Relaxed surfaces of BaKAu4 (P6/mmm)

Miller indices refer to the conventional cell with roughly a = 4.8 Å, c = 8.5 Å. A slab's termination, or an adsorbate's site, needn't be the most stable one. Unless it was free, the lattice is the bulk crystal's, which may come from another functional.

A (0001) slab (16 Au, 4 Ba and 4 K atoms), relaxed in r2SCAN:
24
Lattice="4.778 0 0 0 8.2757 0 0 0 32.8539" pbc="T T F"
K 0 0 8.186
Au 2.389 1.386 10.088
Au 0 2.761 10.126
Au 0 5.515 10.126
Au 2.389 6.89 10.088
Ba 2.389 4.138 12.145
Ba 0 0 12.187
Au 2.389 1.382 14.23
Au 0 2.759 14.238
Au 0 5.517 14.238
Au 2.389 6.894 14.23
K 0 0 16.429
K 2.389 4.138 16.424
Au 2.389 1.379 18.616
Au 0 2.756 18.624
Au 0 5.52 18.624
Au 2.389 6.897 18.616
Ba 0 0 20.709
Ba 2.389 4.138 20.666
Au 2.389 1.377 22.727
Au 2.389 6.899 22.727
Au 0 2.752 22.766
Au 0 5.524 22.766
K 2.389 4.138 24.668

A (0001) slab (8 Au, 2 Ba and 2 K atoms), relaxed in r2SCAN with the first 6 atoms held:
12
Lattice="4.778 0 0 -2.389 4.1378 0 0 0 30.6621" pbc="T T F"
Au 2.389 1.379 12.043
Au 0 2.759 12.043
K 0 0 14.235
Au 2.389 1.379 16.427
Au 0 2.759 16.427
Ba 0 0 18.499
Au 2.389 1.379 7.918
Au 0 2.759 7.918
Ba 0 0 9.923
Au 2.389 1.379 20.642
Au 0 2.759 20.642
K 0 0 22.615

A (10-12) slab (20 Au, 5 Ba and 5 K atoms), relaxed in r2SCAN:
30
Lattice="4.778 0 0 0 11.8826 0 0 0 28.7507" pbc="T T F"
Au 2.389 0.456 8.155
Au 0 6.648 8.173
K 0 2.981 8.377
Ba 2.389 9.003 8.481
Au 0 11.398 8.911
Au 2.389 5.555 8.958
Au 0 9.489 10.847
Au 2.389 3.632 10.904
Ba 0 6.082 11.411
K 2.389 0.141 11.454
Au 2.389 8.547 11.843
Au 0 2.69 11.913
Au 2.389 6.627 13.841
Au 0 0.806 13.936
Ba 2.389 3.237 14.375
K 0 9.178 14.375
Au 0 5.668 14.815
Au 2.389 11.729 14.909
Au 0 3.784 16.838
Au 2.389 9.81 16.908
Ba 0 0.392 17.34
K 2.389 6.333 17.296
Au 2.389 2.842 17.847
Au 0 8.868 17.904
Au 2.389 0.919 19.793
Au 0 6.959 19.839
Ba 2.389 9.354 20.27
K 0 3.494 20.374
Au 2.389 6.019 20.595
Au 0 11.708 20.577

A (10-13) slab (40 Au, 10 Ba and 10 K atoms), relaxed in r2SCAN:
60
Lattice="9.5559 0 0 2.389 15.06 0 0 0 27.5142" pbc="T T F"
K 9.557 2.704 7.959
Au 4.778 6.021 8.361
Au 9.557 6.06 8.405
Au 2.391 4.818 8.993
Au 7.165 4.816 8.992
Ba 2.413 8.266 9.128
Ba 7.145 8.26 9.13
Au 2.39 11.608 9.44
Au 7.168 11.575 9.439
Au 4.773 10.524 10.036
Au 9.563 10.51 10.009
K 4.807 13.961 10.249
K 9.529 13.955 10.251
Au 2.391 2.497 10.446
Au 7.166 2.496 10.447
Au 9.556 1.339 11.175
Au 4.778 1.367 11.224
Ba 4.777 4.784 11.409
Ba 9.557 4.801 11.455
Au 9.556 8.251 11.52
Au 4.779 8.266 11.552
Au 2.389 7.121 12.32
Au 7.167 7.118 12.317
K 2.381 10.636 12.625
K 7.175 10.63 12.628
Au 2.389 14.173 12.805
Au 7.167 14.173 12.822
Au 4.774 13.047 13.594
Au 9.559 13.05 13.598
Ba 2.389 1.417 13.757
Ba 7.167 1.417 13.757
Au 2.393 4.848 13.92
Au 7.163 4.844 13.916
Au 4.778 3.722 14.709
Au 9.556 3.721 14.692
K 4.786 7.259 14.889
K 9.548 7.265 14.886
Au 4.778 10.774 15.195
Au 9.556 10.776 15.198
Au 2.388 9.629 15.962
Au 7.167 9.643 15.994
Ba 2.39 13.111 16.105
Ba 7.166 13.093 16.06
Au 4.778 1.496 16.339
Au 9.556 1.467 16.29
Au 2.387 0.338 17.068
Au 7.168 0.338 17.067
K 2.36 3.934 17.265
K 7.194 3.94 17.263
Au 2.394 7.371 17.478
Au 7.16 7.385 17.506
Au 4.777 6.286 18.074
Au 9.555 6.32 18.075
Ba 4.754 9.628 18.386
Ba 9.578 9.634 18.384
Au 4.776 13.077 18.521
Au 9.558 13.078 18.522
Au 7.166 11.834 19.109
Au 2.389 11.873 19.153
K 4.777 0.13 19.555

A (11-24) slab (28 Au, 7 Ba and 7 K atoms), relaxed in r2SCAN:
42
Lattice="8.2757 0 0 0 12.8072 0 0 0 25.433" pbc="T T F"
K 4.138 4.615 7.919
Au 2.797 1.377 8.134
Au 5.478 1.377 8.134
Ba 4.138 11.125 8.095
Au 2.764 7.997 8.173
Au 5.511 7.997 8.173
K 0 2.795 9.45
Au 1.375 12.364 9.514
Au 6.9 12.364 9.514
Au 1.378 6.071 9.575
Au 6.897 6.071 9.575
Ba 0 9.217 9.583
Au 2.761 4.291 11.104
Au 5.515 4.291 11.104
Au 2.767 10.62 11.07
Au 5.508 10.62 11.07
K 4.138 1.046 11.183
Ba 4.138 7.458 11.157
Au 1.379 2.542 12.737
Au 6.897 2.542 12.737
Ba 0 5.677 12.717
Au 1.379 8.812 12.696
Au 6.897 8.812 12.696
K 0 12.081 12.717
Ba 4.138 3.896 14.276
Au 2.761 7.063 14.329
Au 5.515 7.063 14.329
K 4.138 10.308 14.25
Au 2.767 0.734 14.363
Au 5.508 0.734 14.363
Ba 0 2.137 15.85
Au 1.378 5.283 15.858
Au 6.897 5.283 15.858
Au 1.375 11.798 15.919
Au 6.9 11.798 15.919
K 0 8.559 15.983
Ba 4.138 0.23 17.338
Au 2.764 3.358 17.26
Au 5.511 3.358 17.26
Au 2.797 9.978 17.299
Au 5.478 9.978 17.299
K 4.138 6.739 17.514
